Relaxed point defects in PbO2 (Pnma)

Each is one defect in a periodic cell, named by the atoms that it adds and removes. Nearby atoms may have rearranged, and its site needn't be the most stable one. Unless it was free, the lattice is the bulk crystal's, which may come from another functional.

One interstitial Li atom (LiO48Pb24), relaxed in r2SCAN with the lattice free:
73
Lattice="-8.0709 -0.0001 -5.4778 8.3209 0.0002 -5.8469 0.0001 -10.5162 -0.0001" pbc="T T T"
Pb -2.504 -9.637 -9.264
Pb -2.568 -6.12 -9.26
Pb -2.568 -2.639 -9.26
O 1.302 -7.874 -9.214
O 1.305 -4.379 -9.199
O 1.301 -0.884 -9.214
O -2.998 -7.873 -7.801
Pb 2.93 -7.839 -7.787
O -0.96 -6.126 -7.767
O -3.077 -4.379 -7.813
O -0.96 -2.632 -7.767
O -2.998 -0.885 -7.801
Pb 2.93 -0.919 -7.787
O -0.924 -9.637 -7.743
Pb 2.915 -4.379 -7.737
O 3.247 -9.637 -6.56
Pb 6.903 -7.848 -6.598
Pb 6.95 -4.379 -6.645
Pb 6.903 -0.91 -6.598
O 3.098 -6.119 -6.452
Pb -1.178 -4.379 -6.461
O 3.098 -2.64 -6.452
Pb -1.182 -7.898 -6.418
Pb -1.182 -0.861 -6.418
O -5.111 -9.637 -6.276
O 1.105 -7.905 -6.282
O -5.133 -6.149 -6.254
O -5.133 -2.61 -6.254
O 1.105 -0.853 -6.282
O 1.034 -4.379 -6.248
O -7.181 -4.379 -6.092
O 7.343 -9.637 -5.215
O 7.382 -6.103 -5.231
O 7.382 -2.655 -5.231
Pb 1.734 -9.637 -5.051
O 5.31 -7.858 -5.084
O 5.302 -4.379 -5.087
O 5.31 -0.901 -5.084
O -0.736 -9.637 -4.971
O -0.741 -6.181 -5.035
O -0.741 -2.578 -5.035
O -2.866 -7.874 -4.936
Pb 1.472 -6.145 -4.872
O -2.791 -4.379 -4.931
Pb 1.472 -2.613 -4.872
O -2.866 -0.884 -4.936
Pb -6.795 -9.638 -4.718
Pb -6.771 -6.13 -4.708
Pb -6.771 -2.629 -4.708
Pb -2.807 -9.637 -3.665
O 3.406 -9.637 -3.581
Pb -2.696 -6.13 -3.624
Pb -2.696 -2.629 -3.624
O 1.235 -8.06 -3.529
O 3.245 -6.183 -3.537
O 1.218 -4.379 -3.532
O 3.245 -2.575 -3.537
O 1.235 -0.699 -3.529
O -4.969 -9.638 -3.414
O -4.927 -6.109 -3.392
O -4.927 -2.65 -3.392
Li 0.135 -9.637 -3.104
O -3.2 -7.857 -2.187
O -3.17 -4.379 -2.17
O -3.2 -0.901 -2.187
O -1.271 -9.637 -2.057
Pb 2.859 -7.891 -2.068
O -1.105 -6.144 -2.125
O -1.105 -2.615 -2.125
Pb 2.859 -0.867 -2.068
Pb 2.782 -4.379 -2.041
O 0.84 -7.917 -0.622
O 0.839 -0.841 -0.622
